Relaxed surfaces of VY3C12Al12 (P-3m1)

Miller indices refer to the conventional cell with roughly a = 3.4 Å, c = 33.9 Å. A slab's termination, or an adsorbate's site, needn't be the most stable one. Unless it was free, the lattice is the bulk crystal's, which may come from another functional.

A (0001) slab (48 Al, 48 C, 4 V and 12 Y atoms), relaxed in r2SCAN with the first 76 atoms held:
112
Lattice="5.8669 0 0 0 6.7912 0 0 0 47.1876" pbc="T T F"
C 3.951 0.01 12.913
C 1.017 1.688 12.913
C 3.951 3.406 12.913
C 1.017 5.083 12.913
Al 4.92 1.706 13.547
Al 1.987 3.387 13.547
Al 4.92 5.102 13.547
Al 1.987 6.783 13.547
Al 3.946 0.003 15.526
Al 1.013 1.694 15.526
C 4.923 1.701 15.541
C 1.989 3.392 15.541
Al 3.946 3.399 15.526
Al 1.013 5.09 15.526
C 4.923 5.097 15.541
C 1.989 6.788 15.541
Al 4.924 1.699 17.549
Al 1.99 3.394 17.549
Al 4.924 5.095 17.549
Al 1.99 6.79 17.549
C 3.946 0.001 18.257
C 1.013 1.697 18.257
C 3.946 3.397 18.257
C 1.013 5.093 18.257
Y 0.035 0 19.876
Y 2.968 1.698 19.876
Y 0.035 3.396 19.876
Y 2.968 5.093 19.876
C 1.99 0 21.495
C 4.924 1.698 21.495
C 1.99 3.396 21.495
C 4.924 5.093 21.495
Al 3.946 0 22.203
Al 1.013 1.698 22.203
Al 3.946 3.396 22.203
Al 1.013 5.093 22.203
Al 1.989 0 24.21
C 3.947 0 24.21
C 1.013 1.698 24.21
Al 4.923 1.698 24.21
Al 1.989 3.396 24.21
C 3.947 3.396 24.21
C 1.013 5.093 24.21
Al 4.923 5.093 24.21
Al 3.946 0 26.216
Al 1.013 1.698 26.216
Al 3.946 3.396 26.216
Al 1.013 5.093 26.216
C 1.99 0 26.924
C 4.924 1.698 26.924
C 1.99 3.396 26.924
C 4.924 5.093 26.924
Y 0.035 0 28.543
Y 2.968 1.698 28.543
Y 0.035 3.396 28.543
Y 2.968 5.093 28.543
C 3.947 0 30.163
C 1.013 1.698 30.163
C 3.947 3.396 30.163
C 1.013 5.093 30.163
Al 1.991 0 30.87
Al 4.924 1.698 30.87
Al 1.991 3.396 30.87
Al 4.924 5.093 30.87
C 1.99 0 32.877
Al 3.948 0 32.877
Al 1.014 1.698 32.877
C 4.923 1.698 32.877
C 1.99 3.396 32.877
Al 3.948 3.396 32.877
Al 1.014 5.093 32.877
C 4.923 5.093 32.877
Al 1.991 0 34.884
Al 4.924 1.698 34.884
Al 1.991 3.396 34.884
Al 4.924 5.093 34.884
Al 1.951 0.017 7.408
Al 4.884 1.681 7.408
Al 1.951 3.413 7.408
Al 4.884 5.076 7.408
C 0.974 1.713 7.584
C 3.907 3.38 7.584
C 0.974 5.109 7.584
C 3.907 6.776 7.584
Al 0.978 1.762 9.535
Al 3.911 3.332 9.535
Al 0.978 5.157 9.535
Al 3.911 6.727 9.535
C 1.954 0.047 10.392
C 4.887 1.651 10.392
C 1.954 3.442 10.392
C 4.887 5.047 10.392
V 5.853 0.174 11.565
V 2.92 1.524 11.565
V 5.853 3.57 11.565
V 2.92 4.919 11.565
C 3.946 0 35.587
C 1.013 1.698 35.587
C 3.946 3.396 35.587
C 1.013 5.093 35.587
Y 0.038 0 37.166
Y 2.972 1.698 37.166
Y 0.038 3.396 37.166
Y 2.972 5.093 37.166
C 1.994 0 39.02
C 4.927 1.698 39.02
C 1.994 3.396 39.02
C 4.927 5.093 39.02
Al 3.95 0 39.461
Al 1.017 1.698 39.461
Al 3.95 3.396 39.461
Al 1.017 5.093 39.461

A (0001) slab (48 Al, 48 C, 4 V and 12 Y atoms, net moment 0.4 μB), relaxed in r2SCAN with the first 92 atoms held:
112
Lattice="5.8669 0 0 0 6.7912 0 0 0 49.1953" pbc="T T F"
C 1.92 0 11.984
Al 3.878 0 11.984
Al 0.944 1.698 11.984
C 4.854 1.698 11.984
C 1.92 3.396 11.984
Al 3.878 3.396 11.984
Al 0.944 5.093 11.984
C 4.854 5.093 11.984
Al 1.921 0 13.991
Al 4.854 1.698 13.991
Al 1.921 3.396 13.991
Al 4.854 5.093 13.991
C 3.877 0 14.698
C 0.943 1.698 14.698
C 3.877 3.396 14.698
C 0.943 5.093 14.698
Y 5.832 0 16.318
Y 2.898 1.698 16.318
Y 5.832 3.396 16.318
Y 2.898 5.093 16.318
C 1.92 0.001 17.936
C 4.854 1.697 17.936
C 1.92 3.397 17.936
C 4.854 5.093 17.936
Al 0.943 1.699 18.644
Al 3.876 3.394 18.644
Al 0.943 5.095 18.644
Al 3.876 6.79 18.644
Al 1.921 0.003 20.668
C 0.944 1.701 20.652
Al 4.854 1.694 20.668
Al 1.921 3.399 20.668
C 3.878 3.392 20.652
C 0.944 5.097 20.652
Al 4.854 5.09 20.668
C 3.878 6.788 20.652
Al 0.947 1.706 22.647
Al 3.88 3.387 22.647
Al 0.947 5.102 22.647
Al 3.88 6.783 22.647
C 1.916 0.01 23.28
C 4.85 1.688 23.28
C 1.916 3.406 23.28
C 4.85 5.083 23.28
V 0 0.027 24.598
V 2.933 1.671 24.598
V 0 3.422 24.598
V 2.933 5.067 24.598
C 3.951 0.01 25.915
C 1.017 1.688 25.915
C 3.951 3.406 25.915
C 1.017 5.083 25.915
Al 4.92 1.706 26.548
Al 1.987 3.387 26.548
Al 4.92 5.102 26.548
Al 1.987 6.783 26.548
Al 3.946 0.003 28.528
Al 1.013 1.694 28.528
C 4.923 1.701 28.543
C 1.989 3.392 28.543
Al 3.946 3.399 28.528
Al 1.013 5.09 28.528
C 4.923 5.097 28.543
C 1.989 6.788 28.543
Al 4.924 1.699 30.551
Al 1.99 3.394 30.551
Al 4.924 5.095 30.551
Al 1.99 6.79 30.551
C 3.946 0.001 31.259
C 1.013 1.697 31.259
C 3.946 3.397 31.259
C 1.013 5.093 31.259
Y 0.035 0 32.878
Y 2.968 1.698 32.878
Y 0.035 3.396 32.878
Y 2.968 5.093 32.878
C 1.99 0 34.497
C 4.924 1.698 34.497
C 1.99 3.396 34.497
C 4.924 5.093 34.497
Al 3.946 0 35.205
Al 1.013 1.698 35.205
Al 3.946 3.396 35.205
Al 1.013 5.093 35.205
Al 1.989 0 37.212
C 3.947 0 37.212
C 1.013 1.698 37.212
Al 4.923 1.698 37.212
Al 1.989 3.396 37.212
C 3.947 3.396 37.212
C 1.013 5.093 37.212
Al 4.923 5.093 37.212
Y 0.023 3.211 7.968
Y 2.957 5.278 7.968
C 3.948 3.458 9.22
C 1.014 5.031 9.22
C 0.861 1.765 9.451
C 3.794 6.724 9.451
Al 1.829 0.098 9.943
Al 4.763 1.6 9.943
Al 2.023 3.318 9.975
Al 4.956 5.171 9.975
Al 0.911 1.776 39.22
Al 3.844 6.713 39.22
Al 4.038 3.493 39.253
Al 1.104 4.996 39.253
C 2.073 3.328 39.744
C 5.006 5.161 39.744
C 1.919 0.063 39.976
C 4.853 1.635 39.976
Y 2.91 1.883 41.227
Y 5.844 6.606 41.227
